Relaxed structures: NaTaO3/KTa0.25Sb0.75O3 on NaTaO3(001)

Each layer is strained to the substrate's lattice, and an alloy is one ordered cell. In a superlattice, the layers' middles were held while the interfaces relaxed.

Bulk KTa0.25Sb0.75O3, strained in its (001) plane, started from a⁻a⁻c⁻ tilts (KTa0.25Sb0.75O3), relaxed in r2SCAN:
{"group": "P-1", "cell": {"a": 5.49, "b": 5.49, "c": 7.999, "alpha": 90.0, "beta": 90.0, "gamma": 90.0}, "sites": [["K", "2i", 0.0001, 0.5, 0.2513], ["K", "2i", 0.4999, 0, 0.2513], ["O", "2i", 0.0001, 0, 0.2504], ["O", "2i", 0.2495, 0.7494, 0.5], ["O", "2i", 0.2505, 0.2506, 0], ["O", "2i", 0.2506, 0.2495, 0.5], ["O", "2i", 0.2506, 0.7495, 0], ["O", "2i", 0.4999, 0.5, 0.2507], ["Sb", "1b", 0, 0, 0.5], ["Sb", "1e", 0.5, 0.5, 0], ["Sb", "1h", 0.5, 0.5, 0.5], ["Ta", "1a", 0, 0, 0]]}

A superlattice of the two layers (11 K, 13 Na, 72 O, 8 Sb and 16 Ta atoms), relaxed in r2SCAN:
120
Lattice="5.49 0 0 0 5.49 0 0.0001 0 47.2742" pbc="T T T"
Ta 5.476 0.013 0.006
Ta 2.758 2.759 0.009
O 3.943 1.2 0.085
O 4.292 3.945 0.085
O 0.063 0.001 2.018
O 2.682 2.746 2.018
K 5.489 2.731 2.041
K 2.746 5.476 2.041
O 1.395 1.347 4.04
O 4.137 1.389 3.985
Sb 2.741 2.741 4.013
O 1.35 4.091 4.04
O 4.097 4.134 3.985
Sb 0.003 5.486 4.009
K 0 2.742 5.997
O 2.761 2.743 6.001
K 2.746 5.487 5.997
O 5.477 5.488 6.003
Ta 0 0 8
O 1.377 1.375 8
O 4.115 1.377 8
Sb 2.745 2.745 8
O 1.375 4.113 8
O 4.113 4.115 8
O 0 0 10.002
K 2.745 0 10.009
K 0 2.745 10.009
O 2.745 2.745 10.005
Sb 0 0 11.999
O 1.361 1.385 11.999
O 4.106 1.361 11.999
Sb 2.745 2.745 11.999
O 1.385 4.129 11.999
O 4.129 4.105 11.999
O 0 0 13.996
K 2.745 0 13.99
K 0 2.745 13.99
O 2.745 2.745 13.993
O 1.381 1.367 15.985
O 4.119 1.381 16.011
Sb 2.742 2.744 15.992
O 1.365 4.105 15.975
O 4.105 4.121 15.999
Ta 0.002 5.486 15.993
K 5.481 2.732 17.97
O 2.696 2.768 17.995
O 0.037 5.474 17.994
K 2.741 5.485 17.984
O 3.951 1.211 19.946
O 4.272 3.969 19.934
Sb 5.485 0.007 19.99
O 1.228 1.524 20.012
Sb 2.752 2.75 19.985
O 1.556 4.305 20.142
Na 2.784 0.062 21.929
O 5.328 0.033 21.963
O 2.85 2.673 21.961
K 0.016 2.783 21.96
O 1.635 4.377 23.738
O 1.188 1.591 23.907
Ta 2.746 2.749 23.945
Ta 0.034 5.483 23.946
O 3.945 1.198 24.12
O 4.343 3.93 24.128
O 0.307 0.002 25.895
Na 0.016 2.657 25.888
O 2.469 2.87 25.893
Na 2.743 5.407 25.85
O 3.895 1.139 27.576
O 4.37 3.872 27.631
Ta 5.482 0.015 27.84
Ta 2.761 2.771 27.842
O 1.164 1.584 28.056
O 1.601 4.331 28.105
Na 2.731 0.142 29.778
O 3.11 2.654 29.783
Na 0.021 2.876 29.765
O 5.128 5.43 29.782
O 1.162 1.581 31.454
O 1.583 4.326 31.454
Ta 0 0 31.72
Ta 2.745 2.745 31.72
O 3.907 1.164 31.986
O 4.328 3.909 31.986
O 0.369 0.074 33.664
Na 5.475 2.617 33.664
O 2.377 2.819 33.664
Na 2.76 5.362 33.664
O 3.907 1.164 35.342
O 4.328 3.909 35.342
Ta 0 0 35.609
Ta 2.745 2.745 35.609
O 1.162 1.581 35.875
O 1.583 4.326 35.875
Na 2.73 0.128 37.553
O 3.114 2.671 37.553
Na 0.015 2.873 37.553
O 5.122 5.416 37.553
O 1.16 1.585 39.23
O 1.585 4.33 39.231
Ta 5.487 0.009 39.491
Ta 2.748 2.754 39.491
O 3.898 1.157 39.755
O 4.337 3.902 39.755
O 0.351 0.084 41.434
Na 5.478 2.619 41.449
O 2.394 2.828 41.434
Na 2.758 5.364 41.449
O 3.893 1.167 43.157
O 4.342 3.913 43.156
Ta 2.729 2.733 43.376
Ta 0.017 5.478 43.374
O 1.123 1.637 43.599
O 1.621 4.382 43.597
O 2.997 2.706 45.33
O 5.238 5.45 45.33
Na 2.767 0.075 45.355
Na 5.467 2.82 45.356
O 1.203 1.543 47.135
O 1.542 4.289 47.135
